Relaxed structures from a DFT study of Mg on Ni's site at the antiphase boundary on (112) in NiAl (Pm-3m)

They can include metastable forms and reference structures, such as a clean host or a free molecule. Learned potentials proposed many of the starting structures, and made any amorphous part.

A guest at one site (Al84MgNi83), relaxed in r2SCAN:
168
Lattice="8.1003 0 0 0 9.9208 0 -2.0251 -2.4997 24.6949" pbc="T T T"
Al 2.025 0.834 0.504
Al 6.075 0.833 0.505
Ni 2.025 3.315 0.508
Ni 6.075 3.314 0.507
Al 2.026 5.795 0.502
Al 6.075 5.794 0.503
Ni 2.025 8.274 0.507
Ni 6.075 8.274 0.507
Ni 0 1.659 1.67
Ni 4.05 1.651 1.674
Al 0 4.138 1.668
Al 4.051 4.133 1.671
Ni 0 6.62 1.668
Ni 4.051 6.613 1.672
Al 0 9.099 1.668
Al 4.05 9.093 1.674
Ni 2.026 -0.001 2.84
Ni 6.075 -0.002 2.84
Al 2.026 2.477 2.837
Al 6.075 2.477 2.837
Ni 2.028 4.959 2.836
Ni 6.074 4.958 2.835
Al 2.027 7.439 2.837
Al 6.074 7.438 2.837
Al 0 0.824 4
Al 4.051 0.816 4.012
Ni 0 3.301 3.994
Ni 4.05 3.291 4.002
Al 0 5.788 3.99
Al 4.051 5.777 4.008
Ni 0.001 8.266 3.995
Ni 4.051 8.252 4.009
Ni 2.021 1.647 5.175
Ni 6.08 1.647 5.175
Al 2.029 4.127 5.165
Al 6.072 4.127 5.165
Ni 2.027 6.605 5.172
Ni 6.075 6.606 5.173
Al 2.029 9.086 5.17
Al 6.073 9.086 5.17
Ni 0.001 -0.004 6.323
Ni 4.05 -0.018 6.349
Al 0.001 2.468 6.344
Al 4.051 2.461 6.344
Ni 4.051 4.949 6.348
Ni 0.001 4.968 6.297
Al 0.001 7.436 6.331
Al 4.05 7.421 6.357
Al 2.011 0.811 7.503
Al 6.09 0.81 7.503
Ni 2.024 3.303 7.483
Ni 6.078 3.303 7.482
Al 2.03 5.78 7.512
Al 6.071 5.78 7.513
Ni 2.018 8.257 7.495
Ni 6.083 8.255 7.495
Al 0.001 4.149 8.593
Al 0 -0.843 8.669
Ni 4.05 1.571 8.683
Al 4.051 4.089 8.682
Ni 0.001 6.624 8.676
Ni 4.05 6.561 8.74
Al 4.05 9.027 8.687
Ni 0.001 1.672 8.769
Ni 2.007 0.016 9.806
Ni 6.093 0.013 9.805
Al 2.117 2.485 9.773
Al 5.985 2.482 9.771
Ni 1.979 4.953 9.823
Ni 6.121 4.95 9.823
Al 2.029 7.494 9.832
Al 6.072 7.492 9.831
Al -0.002 0.616 11
Al 4.051 0.574 10.963
Al 4.051 5.547 10.98
Al -0.001 5.854 10.96
Ni 4.052 3.056 11.119
Ni 4.052 8.014 11.111
Ni 0 8.174 11.083
Mg -0.001 3.307 11.221
Ni 2.053 -0.686 12.29
Ni 6.047 -0.683 12.291
Ni 2.085 4.289 12.318
Ni 6.015 4.291 12.321
Al 2.109 1.763 12.417
Al 5.991 1.766 12.418
Al 2.067 6.765 12.407
Al 6.033 6.767 12.407
Al 0 -0.052 13.544
Ni -0.001 2.432 13.547
Ni 0 7.431 13.527
Al 4.049 -0.021 13.567
Ni 4.049 2.523 13.623
Al 0 4.949 13.559
Al 4.05 4.955 13.596
Ni 4.049 7.463 13.606
Ni 2.018 0.852 14.679
Ni 6.082 0.852 14.678
Al 2.008 3.349 14.692
Al 6.091 3.35 14.692
Ni 2.021 5.826 14.672
Ni 6.078 5.827 14.671
Al 2.016 8.31 14.692
Al 6.083 8.31 14.691
Ni 0 -0.811 15.881
Ni 4.05 -0.823 15.887
Al 0 1.667 15.87
Al 4.05 1.66 15.876
Ni 0 4.147 15.887
Ni 4.049 4.131 15.899
Al 0 6.633 15.855
Al 4.05 6.624 15.879
Al 2.024 0.013 17.033
Al 6.076 0.013 17.033
Ni 2.022 2.489 17.035
Ni 6.077 2.49 17.034
Al 2.022 4.975 17.029
Al 6.077 4.976 17.029
Ni 2.02 7.45 17.032
Ni 6.079 7.451 17.031
Al 4.05 -1.65 18.206
Al -0.001 -1.643 18.203
Ni 0 0.838 18.203
Ni 4.05 0.83 18.201
Al -0.001 3.318 18.205
Al 4.05 3.31 18.211
Ni 0 5.802 18.2
Ni 4.05 5.785 18.199
Ni 2.025 -0.817 19.373
Ni 6.074 -0.816 19.373
Al 2.025 1.661 19.369
Al 6.075 1.662 19.368
Ni 2.025 4.146 19.373
Ni 6.075 4.146 19.373
Al 2.026 6.622 19.366
Al 6.074 6.622 19.366
Al 0 0.005 20.536
Al 4.05 0.003 20.536
Ni 0 2.486 20.532
Ni 4.05 2.481 20.537
Al 0 4.966 20.535
Al 4.05 4.963 20.537
Ni 0 7.444 20.53
Ni 4.05 7.442 20.534
Al 2.025 -1.655 21.703
Al 6.075 -1.654 21.702
Ni 2.025 0.826 21.703
Ni 6.074 0.827 21.701
Al 2.024 3.306 21.702
Al 6.076 3.307 21.701
Ni 2.026 5.787 21.701
Ni 6.074 5.788 21.699
Ni 0 -0.832 22.864
Ni 4.05 -0.833 22.867
Al 0 1.648 22.868
Al 4.05 1.647 22.869
Ni 0 4.128 22.863
Ni 4.05 4.127 22.865
Al 0 6.609 22.868
Al 4.05 6.608 22.869
Al 2.024 -0.011 24.035
Al 6.076 -0.008 24.033
Ni 2.025 2.469 24.034
Ni 6.075 2.472 24.033
Al 2.025 4.95 24.034
Al 6.076 4.953 24.031
Ni 2.025 7.43 24.036
Ni 6.075 7.433 24.033

A guest at one site (Al84MgNi83), relaxed in r2SCAN:
168
Lattice="8.1003 0 0 0 9.9208 0 -2.0251 -2.4997 24.6949" pbc="T T T"
Al 2.025 0.825 0.5
Al 6.076 0.823 0.501
Ni 2.025 3.306 0.503
Ni 6.075 3.303 0.506
Al 2.026 5.785 0.499
Al 6.075 5.783 0.502
Ni 2.025 8.266 0.502
Ni 6.075 8.262 0.503
Ni 0 1.641 1.666
Ni 4.051 1.64 1.665
Al 0 4.122 1.669
Al 4.051 4.122 1.668
Ni 0.001 6.601 1.666
Ni 4.05 6.601 1.667
Al 0 9.082 1.665
Al 4.051 9.082 1.665
Ni 2.025 -0.018 2.831
Ni 6.075 -0.023 2.834
Al 2.026 2.463 2.827
Al 6.076 2.456 2.837
Ni 2.026 4.948 2.837
Ni 6.075 4.938 2.84
Al 2.026 7.421 2.827
Al 6.076 7.417 2.831
Al -0.001 0.797 3.998
Al 4.053 0.797 3.998
Ni 0.001 3.27 3.997
Ni 4.05 3.27 3.997
Al -0.001 5.753 4
Al 4.052 5.753 4
Ni 0.003 8.233 3.989
Ni 4.048 8.233 3.989
Ni 2.026 1.629 5.15
Ni 6.076 1.614 5.18
Al 2.026 4.099 5.162
Al 6.076 4.094 5.165
Ni 2.026 6.582 5.16
Ni 6.076 6.577 5.167
Al 2.026 9.06 5.155
Al 6.076 9.059 5.155
Ni 0.004 -0.042 6.323
Ni 4.048 -0.042 6.322
Ni 0 4.908 6.333
Ni 4.052 4.909 6.334
Al 0.008 7.386 6.325
Al 4.043 7.386 6.325
Al 0 2.433 6.35
Al 4.052 2.433 6.35
Al 2.026 0.807 7.453
Al 6.076 0.789 7.5
Ni 2.026 3.271 7.489
Ni 6.076 3.258 7.496
Al 2.025 5.736 7.483
Al 6.076 5.73 7.494
Ni 2.025 8.243 7.497
Ni 6.076 8.199 7.451
Al -0.057 8.99 8.625
Al 4.108 8.99 8.625
Al -0.007 4.06 8.683
Al 4.059 4.061 8.683
Ni -0.011 6.538 8.69
Ni 4.062 6.538 8.69
Ni 0.027 1.57 8.757
Ni 4.024 1.571 8.757
Ni 6.076 -0.084 9.742
Al 6.076 2.491 9.83
Al 2.026 2.618 9.842
Ni 6.076 4.931 9.792
Ni 2.026 4.95 9.791
Al 2.026 7.304 9.772
Al 6.076 7.422 9.813
Mg 2.025 -0.055 10.02
Al -0.012 5.623 10.979
Al 4.062 5.624 10.979
Al -0.209 0.704 11.066
Al 4.26 0.706 11.065
Ni -0.013 3.135 11.112
Ni 4.065 3.136 11.113
Ni 0.023 8.128 11.052
Ni 4.029 8.129 11.052
Ni 6.075 -0.586 12.307
Ni 2.024 4.34 12.279
Ni 6.075 4.394 12.281
Ni 2.023 -0.655 12.415
Al 2.025 1.831 12.396
Al 2.025 6.815 12.383
Al 6.076 6.846 12.401
Al 6.075 1.951 12.482
Al 0.001 4.957 13.55
Al 4.049 4.956 13.549
Al -0.004 0.004 13.594
Al 4.051 0.002 13.592
Ni 0.014 2.514 13.605
Ni 4.035 2.512 13.606
Ni 0.01 7.484 13.56
Ni 4.04 7.482 13.559
Ni 2.024 0.897 14.686
Ni 6.074 0.898 14.694
Al 2.025 3.385 14.691
Al 6.075 3.401 14.715
Ni 2.025 5.851 14.653
Ni 6.075 5.863 14.655
Al 2.025 8.331 14.724
Al 6.074 8.345 14.695
Ni -0.004 -0.788 15.903
Ni 4.053 -0.789 15.903
Al -0.001 1.698 15.883
Al 4.049 1.697 15.883
Ni 0.004 4.177 15.886
Ni 4.046 4.176 15.887
Al 0 6.657 15.858
Al 4.049 6.657 15.858
Al 2.025 0.038 17.041
Al 6.075 0.039 17.042
Ni 2.025 2.514 17.036
Ni 6.074 2.516 17.046
Al 2.024 5.002 17.026
Al 6.075 5.004 17.026
Ni 2.025 7.472 17.04
Ni 6.074 7.473 17.031
Al -0.001 -1.628 18.211
Al 4.05 -1.628 18.211
Ni -0.001 0.855 18.209
Ni 4.05 0.855 18.209
Al 0 3.337 18.207
Al 4.049 3.336 18.207
Ni 0 5.814 18.193
Ni 4.049 5.814 18.192
Ni 2.025 -0.798 19.38
Ni 6.075 -0.8 19.379
Al 2.025 1.678 19.371
Al 6.075 1.677 19.373
Ni 2.025 4.16 19.371
Ni 6.075 4.162 19.369
Al 2.025 6.637 19.369
Al 6.075 6.637 19.365
Al 0 0.015 20.539
Al 4.05 0.015 20.539
Ni 0 2.495 20.533
Ni 4.05 2.495 20.534
Al 0 4.977 20.533
Al 4.049 4.976 20.533
Ni -0.001 7.454 20.535
Ni 4.051 7.453 20.535
Al 2.025 -1.648 21.702
Al 6.075 -1.648 21.702
Ni 2.025 0.833 21.703
Ni 6.075 0.834 21.704
Al 2.025 3.314 21.7
Al 6.075 3.314 21.7
Ni 2.025 5.795 21.702
Ni 6.075 5.794 21.699
Ni 0 -0.832 22.864
Ni 4.051 -0.832 22.867
Al 0 1.65 22.867
Al 4.05 1.649 22.868
Ni 0 4.129 22.861
Ni 4.05 4.128 22.863
Al 0 6.609 22.867
Al 4.05 6.608 22.868
Al 2.025 -0.013 24.032
Al 6.075 -0.013 24.032
Ni 2.025 2.465 24.03
Ni 6.076 2.466 24.031
Al 2.025 4.946 24.031
Al 6.075 4.947 24.03
Ni 2.025 7.428 24.031
Ni 6.076 7.428 24.031

A guest at one site (Al84MgNi83), relaxed in r2SCAN:
168
Lattice="8.1003 0 0 0 9.9208 0 -2.0251 -2.4997 24.6949" pbc="T T T"
Al 2.025 0.835 0.499
Al 6.075 0.836 0.499
Ni 2.027 3.316 0.498
Ni 6.074 3.317 0.497
Al 2.026 5.797 0.5
Al 6.075 5.798 0.499
Ni 2.024 8.276 0.505
Ni 6.076 8.277 0.505
Ni 0.001 1.667 1.664
Ni 4.05 1.662 1.665
Al 4.051 4.145 1.667
Al 0 4.152 1.652
Ni 0 6.633 1.669
Ni 4.05 6.625 1.679
Al 0 9.107 1.666
Al 4.05 9.103 1.668
Ni 2.021 0.014 2.837
Ni 6.08 0.014 2.837
Al 2.028 2.493 2.828
Al 6.073 2.493 2.827
Ni 2.023 4.973 2.837
Ni 6.077 4.973 2.837
Al 2.025 7.451 2.837
Al 6.076 7.451 2.837
Al 0 0.84 4.001
Al 4.05 0.837 3.99
Ni 0 3.329 3.959
Ni 4.051 3.311 4.001
Al 0 5.805 4.003
Al 4.051 5.796 4.007
Ni 0.001 8.283 4.003
Ni 4.051 8.269 4.001
Ni 2.032 1.67 5.161
Ni 6.07 1.67 5.16
Al 2.028 4.153 5.173
Al 6.073 4.153 5.173
Ni 2.024 6.627 5.18
Ni 6.078 6.626 5.18
Al 2.013 9.102 5.164
Al 6.089 9.102 5.164
Ni 4.051 -0.018 6.279
Al 0 2.542 6.254
Al 4.051 2.506 6.349
Ni 0 5.002 6.336
Ni 4.051 4.977 6.343
Ni 0.001 0.05 6.373
Al 0.001 7.467 6.356
Al 4.051 7.451 6.352
Al 2.129 0.826 7.461
Al 5.972 0.826 7.461
Ni 2.016 3.324 7.529
Ni 6.085 3.324 7.529
Al 2.03 5.828 7.512
Al 6.071 5.828 7.512
Ni 2.032 8.298 7.507
Ni 6.069 8.297 7.507
Al 4.051 -0.802 8.702
Al 4.05 4.183 8.686
Al 0.001 4.251 8.687
Ni 4.05 6.66 8.737
Al 0 9.001 8.722
Mg 0.001 1.672 8.766
Ni 4.05 1.712 8.753
Ni 0 6.635 8.758
Ni 2.015 0.131 9.808
Ni 6.086 0.131 9.807
Ni 2.034 5.105 9.81
Ni 6.066 5.105 9.81
Al 2.128 2.695 9.931
Al 5.973 2.695 9.932
Al 2.041 7.58 9.862
Al 6.06 7.581 9.862
Al 4.05 0.701 11
Al 0 5.577 11.017
Al 4.05 5.667 11.001
Al 0 0.544 11.123
Ni 0 3.064 11.109
Ni 0.001 8.011 11.138
Ni 4.05 8.147 11.131
Ni 4.05 3.177 11.238
Ni 1.994 -0.673 12.276
Ni 6.106 -0.674 12.275
Ni 1.987 4.298 12.258
Ni 6.113 4.298 12.257
Al 2.015 1.794 12.404
Al 6.085 1.794 12.405
Al 2.007 6.758 12.39
Al 6.093 6.758 12.39
Al 4.05 -0.115 13.525
Al 4.05 4.84 13.52
Al 0 -0.085 13.617
Ni -0.001 2.427 13.583
Ni 4.05 2.385 13.601
Al -0.001 4.88 13.565
Ni 0 7.404 13.593
Ni 4.05 7.351 13.554
Ni 2.032 5.776 14.649
Ni 6.067 5.777 14.649
Ni 2.038 0.814 14.664
Ni 6.062 0.814 14.664
Al 2.024 3.309 14.682
Al 6.075 3.309 14.682
Al 2.032 8.264 14.685
Al 6.067 8.264 14.685
Ni 0 -0.873 15.896
Ni 4.05 -0.863 15.867
Al 0 1.62 15.867
Al 4.05 1.616 15.873
Ni 0 4.095 15.88
Ni 4.05 4.096 15.865
Al 0 6.576 15.863
Al 4.05 6.578 15.851
Al 2.027 -0.027 17.025
Al 6.073 -0.027 17.025
Ni 2.025 2.449 17.024
Ni 6.074 2.45 17.026
Al 2.026 4.935 17.016
Al 6.073 4.935 17.016
Ni 2.028 7.407 17.024
Ni 6.072 7.406 17.023
Al -0.001 -1.685 18.204
Al 4.05 -1.677 18.195
Ni 0 0.797 18.193
Ni 4.05 0.804 18.198
Al 0 3.279 18.199
Al 4.049 3.285 18.194
Ni -0.001 5.755 18.191
Ni 4.05 5.764 18.185
Ni 2.026 -0.842 19.369
Ni 6.073 -0.841 19.369
Al 2.024 1.636 19.36
Al 6.076 1.636 19.36
Ni 2.025 4.12 19.364
Ni 6.074 4.12 19.363
Al 2.025 6.595 19.36
Al 6.074 6.596 19.359
Al 0 -0.018 20.529
Al 4.05 -0.015 20.53
Ni 0 2.462 20.528
Ni 4.05 2.467 20.524
Al 0 4.943 20.528
Al 4.049 4.947 20.526
Ni -0.001 7.422 20.53
Ni 4.05 7.427 20.527
Al 2.025 -1.67 21.697
Al 6.075 -1.67 21.696
Ni 2.024 0.81 21.695
Ni 6.076 0.812 21.696
Al 2.025 3.292 21.694
Al 6.075 3.292 21.692
Ni 2.025 5.772 21.697
Ni 6.075 5.772 21.695
Ni 0 -0.844 22.859
Ni 4.051 -0.842 22.858
Al 0.001 1.638 22.862
Al 4.049 1.639 22.86
Ni 0 4.115 22.857
Ni 4.051 4.117 22.855
Al 0 6.597 22.865
Al 4.05 6.598 22.863
Al 2.025 -0.014 24.027
Al 6.075 -0.012 24.026
Ni 2.025 2.466 24.028
Ni 6.075 2.468 24.021
Al 2.025 4.946 24.031
Al 6.075 4.948 24.028
Ni 2.025 7.425 24.03
Ni 6.075 7.429 24.029

A guest at one site (Al84MgNi83), relaxed in r2SCAN:
168
Lattice="8.1003 0 0 0 9.9208 0 -2.0251 -2.4997 24.6949" pbc="T T T"
Al 2.025 0.725 0.506
Al 6.075 0.83 0.51
Mg 2.025 3.316 0.51
Ni 6.075 3.319 0.515
Al 6.076 5.806 0.507
Al 2.026 5.909 0.511
Ni 2.025 8.278 0.514
Ni 6.075 8.279 0.513
Ni 0.02 1.699 1.668
Ni 4.031 1.699 1.669
Ni -0.007 6.646 1.694
Ni 4.058 6.646 1.694
Al -0.006 9.117 1.686
Al 4.057 9.117 1.686
Al -0.1 4.197 1.751
Al 4.151 4.198 1.75
Ni 2.025 4.953 2.835
Ni 2.026 0.011 2.868
Ni 6.075 0.039 2.854
Al 6.076 2.503 2.866
Ni 6.075 5.033 2.917
Al 2.025 7.459 2.867
Al 6.076 7.482 2.861
Al 2.025 2.458 2.982
Al -0.004 0.85 4.035
Al 4.054 0.85 4.036
Ni -0.006 3.332 4.046
Ni 4.057 3.332 4.046
Al 0.013 5.824 4.047
Al 4.038 5.824 4.047
Ni 0.001 8.296 4.022
Ni 4.049 8.297 4.022
Ni 6.076 1.692 5.201
Al 2.026 4.163 5.21
Al 6.076 4.17 5.214
Ni 2.025 6.637 5.208
Ni 6.076 6.654 5.202
Al 2.025 9.118 5.203
Al 6.076 9.131 5.196
Ni 2.025 1.664 5.255
Ni 0.002 0.035 6.377
Ni 4.048 0.034 6.377
Al -0.003 2.507 6.388
Al 4.054 2.507 6.388
Ni 0.004 4.994 6.378
Ni 4.047 4.994 6.379
Al 0 7.471 6.376
Al 4.051 7.471 6.377
Al 6.075 0.864 7.538
Ni 2.025 3.34 7.532
Ni 6.076 3.35 7.527
Al 2.025 5.819 7.543
Al 6.075 5.827 7.537
Ni 2.025 8.296 7.526
Ni 6.076 8.31 7.514
Al 2.025 0.852 7.559
Al 0 -0.829 8.714
Al 4.05 -0.83 8.715
Al 0 4.133 8.717
Al 4.051 4.132 8.717
Ni 0.002 6.625 8.742
Ni 4.049 6.624 8.743
Ni -0.002 1.664 8.751
Ni 4.052 1.663 8.751
Ni 2.025 0.06 9.837
Ni 6.076 0.065 9.822
Ni 2.025 5.021 9.827
Ni 6.076 5.028 9.82
Al 6.075 7.538 9.846
Al 2.025 2.574 9.855
Al 6.075 2.579 9.853
Al 2.025 7.534 9.852
Al -0.004 0.678 10.999
Al 4.054 0.675 11
Al -0.001 5.641 10.995
Al 4.052 5.637 10.996
Ni 0.001 3.147 11.116
Ni 4.049 3.143 11.119
Ni 0 8.109 11.115
Ni 4.05 8.105 11.117
Ni 2.025 -0.661 12.274
Ni 6.074 -0.654 12.268
Ni 2.026 4.302 12.269
Ni 6.074 4.307 12.264
Al 2.025 1.807 12.386
Al 6.074 1.814 12.387
Al 2.026 6.769 12.387
Al 6.074 6.774 12.384
Al -0.001 -0.089 13.533
Al 4.05 -0.09 13.535
Al -0.001 4.872 13.528
Al 4.05 4.871 13.532
Ni 0 2.423 13.558
Ni 4.049 2.421 13.561
Ni 0 7.384 13.556
Ni 4.05 7.383 13.562
Ni 2.024 0.823 14.639
Ni 6.076 0.825 14.638
Ni 2.025 5.781 14.638
Ni 6.075 5.785 14.636
Al 2.025 3.316 14.665
Al 6.074 3.318 14.665
Al 2.025 8.274 14.67
Al 6.075 8.276 14.668
Al 0 1.625 15.839
Al 4.05 1.621 15.841
Al 0 6.586 15.84
Al 4.05 6.581 15.846
Ni 0 -0.857 15.858
Ni 4.05 -0.863 15.861
Ni 0 4.104 15.85
Ni 4.049 4.099 15.858
Al 2.025 -0.024 17.001
Al 6.075 -0.024 17
Ni 2.026 2.449 16.998
Ni 6.073 2.451 16.998
Al 2.026 4.938 17.002
Al 6.074 4.939 17.001
Ni 2.023 7.41 17.007
Ni 6.076 7.411 17.006
Al 0 -1.678 18.176
Al 4.05 -1.685 18.181
Ni 0 0.805 18.167
Ni 4.049 0.796 18.17
Al 0 3.289 18.161
Al 4.05 3.278 18.181
Ni 0 5.769 18.173
Ni 4.05 5.757 18.184
Ni 2.021 -0.844 19.346
Ni 6.079 -0.845 19.345
Al 2.028 1.633 19.334
Al 6.072 1.633 19.334
Ni 2.023 4.115 19.346
Ni 6.077 4.115 19.346
Al 2.026 6.589 19.345
Al 6.075 6.589 19.345
Al 0 -0.022 20.504
Al 4.05 -0.028 20.499
Ni 4.05 2.449 20.515
Ni 0 2.477 20.462
Al 0 4.945 20.51
Al 4.05 4.932 20.517
Ni 0 7.424 20.51
Ni 4.05 7.408 20.514
Al 2.012 -1.689 21.671
Al 6.088 -1.69 21.671
Ni 2.032 0.799 21.666
Ni 6.069 0.799 21.666
Al 2.029 3.284 21.682
Al 6.072 3.284 21.682
Ni 2.024 5.756 21.69
Ni 6.077 5.755 21.69
Al 0 1.675 22.733
Ni 4.051 -0.9 22.794
Ni 0 4.121 22.846
Ni 0.001 -0.82 22.878
Al 4.05 1.63 22.851
Ni 4.051 4.094 22.859
Al 0 6.593 22.85
Al 4.05 6.571 22.854
Al 2.127 -0.064 23.964
Al 5.974 -0.064 23.965
Ni 2.005 2.434 24.046
Ni 6.095 2.433 24.046
Al 2.032 4.938 24.029
Al 6.069 4.937 24.029
Ni 2.033 7.408 24.021
Ni 6.067 7.407 24.021

A guest at one site (Al84MgNi83), relaxed in r2SCAN:
168
Lattice="8.1003 0 0 0 9.9208 0 -2.0251 -2.4997 24.6949" pbc="T T T"
Al 2.018 0.851 0.516
Al 6.082 0.851 0.516
Ni 2.045 3.355 0.504
Ni 6.056 3.355 0.504
Ni 2.017 8.302 0.528
Ni 6.083 8.303 0.529
Al 1.925 5.852 0.58
Al 6.176 5.853 0.58
Ni 0 1.692 1.684
Ni 4.05 1.665 1.696
Al 0 4.157 1.696
Ni 4.05 6.607 1.665
Ni 0 6.685 1.747
Al 0 9.136 1.693
Al 4.05 9.115 1.698
Al 4.05 4.113 1.814
Ni 2.026 0.033 2.858
Ni 6.074 0.034 2.858
Al 2.022 2.504 2.864
Al 6.079 2.504 2.864
Ni 2.018 4.99 2.882
Ni 6.082 4.99 2.882
Al 2.038 7.477 2.875
Al 6.063 7.477 2.875
Al 4.05 0.844 4.038
Al 0 0.857 4.031
Ni 0 3.335 4.025
Al 0 5.817 4.049
Al 4.05 5.811 4.045
Ni 0 8.297 4.027
Ni 4.05 8.281 4.032
Ni 4.05 3.307 4.081
Ni 2.027 1.684 5.207
Ni 6.074 1.683 5.207
Al 2.022 4.162 5.208
Al 6.079 4.162 5.208
Ni 2.029 6.642 5.207
Ni 6.072 6.643 5.207
Al 2.025 9.126 5.197
Al 6.076 9.126 5.197
Ni 0 0.035 6.363
Ni 4.05 0.024 6.375
Al 0 2.507 6.376
Al 4.05 2.496 6.397
Ni 0 4.997 6.378
Ni 4.05 4.988 6.382
Al 0 7.47 6.375
Al 4.05 7.464 6.38
Al 2.024 0.859 7.538
Al 6.077 0.859 7.538
Ni 2.023 3.344 7.528
Ni 6.077 3.343 7.528
Al 2.025 5.821 7.539
Al 6.076 5.821 7.539
Ni 2.026 8.304 7.519
Ni 6.075 8.304 7.52
Al 0 -0.828 8.708
Al 4.05 -0.832 8.713
Ni 0 1.662 8.742
Ni 4.05 1.658 8.748
Al 0 4.13 8.714
Al 4.051 4.127 8.717
Ni 0 6.624 8.739
Ni 4.05 6.619 8.741
Ni 2.025 0.062 9.824
Ni 6.075 0.061 9.824
Al 2.024 2.572 9.85
Ni 2.025 5.021 9.822
Ni 6.075 5.022 9.823
Al 2.025 7.534 9.845
Al 6.076 7.534 9.847
Al 6.076 2.573 9.851
Al 0 0.676 10.994
Al 4.05 0.673 10.997
Al 0 5.637 10.993
Al 4.05 5.635 10.994
Ni 0.001 3.144 11.113
Ni 4.05 3.142 11.112
Ni 0.001 8.105 11.11
Ni 4.05 8.102 11.11
Ni 2.026 -0.66 12.267
Ni 6.074 -0.663 12.267
Ni 2.025 4.3 12.265
Ni 6.074 4.297 12.264
Al 2.025 1.807 12.383
Al 6.075 1.804 12.384
Al 2.025 6.769 12.38
Al 6.075 6.766 12.383
Al -0.001 -0.092 13.53
Al 4.051 -0.092 13.532
Al -0.001 4.869 13.526
Al 4.051 4.869 13.527
Ni 0 2.42 13.554
Ni 4.05 2.42 13.555
Ni 0 7.38 13.553
Ni 4.051 7.38 13.553
Ni 2.025 0.823 14.635
Ni 6.075 0.818 14.638
Ni 2.025 5.783 14.629
Ni 6.075 5.779 14.635
Al 2.025 3.314 14.66
Al 6.075 3.311 14.663
Al 2.025 8.274 14.664
Al 6.075 8.27 14.669
Al 0 1.62 15.838
Al 4.05 1.62 15.838
Ni -0.002 4.099 15.849
Ni 4.052 4.098 15.849
Al -0.001 6.583 15.839
Al 4.052 6.583 15.839
Ni 0.001 -0.862 15.857
Ni 4.049 -0.862 15.858
Al 2.025 -0.022 16.997
Al 6.075 -0.029 17.002
Ni 6.075 2.445 16.999
Ni 2.025 2.453 16.995
Al 2.025 4.945 16.98
Al 6.075 4.934 17.001
Ni 2.025 7.418 17.002
Ni 6.075 7.406 17.014
Al -0.001 -1.684 18.18
Al 4.05 -1.685 18.18
Ni 0.003 0.799 18.169
Ni 4.046 0.799 18.17
Al -0.004 3.279 18.169
Al 4.054 3.279 18.169
Ni 0.001 5.758 18.17
Ni 4.048 5.758 18.17
Ni 2.025 -0.839 19.345
Al 2.025 1.631 19.332
Al 6.075 1.625 19.327
Ni 2.025 4.135 19.296
Al 2.025 6.598 19.339
Al 6.075 6.584 19.345
Ni 6.075 -0.855 19.35
Ni 6.075 4.107 19.352
Al 0.013 -0.035 20.502
Al 4.037 -0.035 20.502
Ni -0.007 2.451 20.494
Ni 4.057 2.451 20.494
Al -0.004 4.938 20.512
Al 4.053 4.938 20.512
Ni 0.002 7.408 20.519
Ni 4.049 7.408 20.519
Ni 6.075 0.756 21.63
Al 2.025 3.329 21.563
Al 2.025 -1.673 21.679
Al 6.075 -1.695 21.684
Ni 2.025 0.835 21.712
Al 6.075 3.284 21.681
Ni 6.075 5.749 21.693
Ni 2.025 5.777 21.681
Ni -0.008 -0.861 22.848
Ni 4.058 -0.861 22.849
Al -0.1 1.589 22.797
Al 4.151 1.589 22.797
Ni 0.02 4.086 22.873
Ni 4.031 4.086 22.873
Al -0.007 6.59 22.861
Al 4.057 6.59 22.861
Al 2.025 -0.121 24.032
Al 6.075 -0.017 24.037
Mg 2.025 2.471 24.036
Ni 6.075 2.471 24.036
Al 6.075 4.959 24.035
Al 2.025 5.063 24.04
Ni 2.025 7.431 24.036
Ni 6.075 7.431 24.036
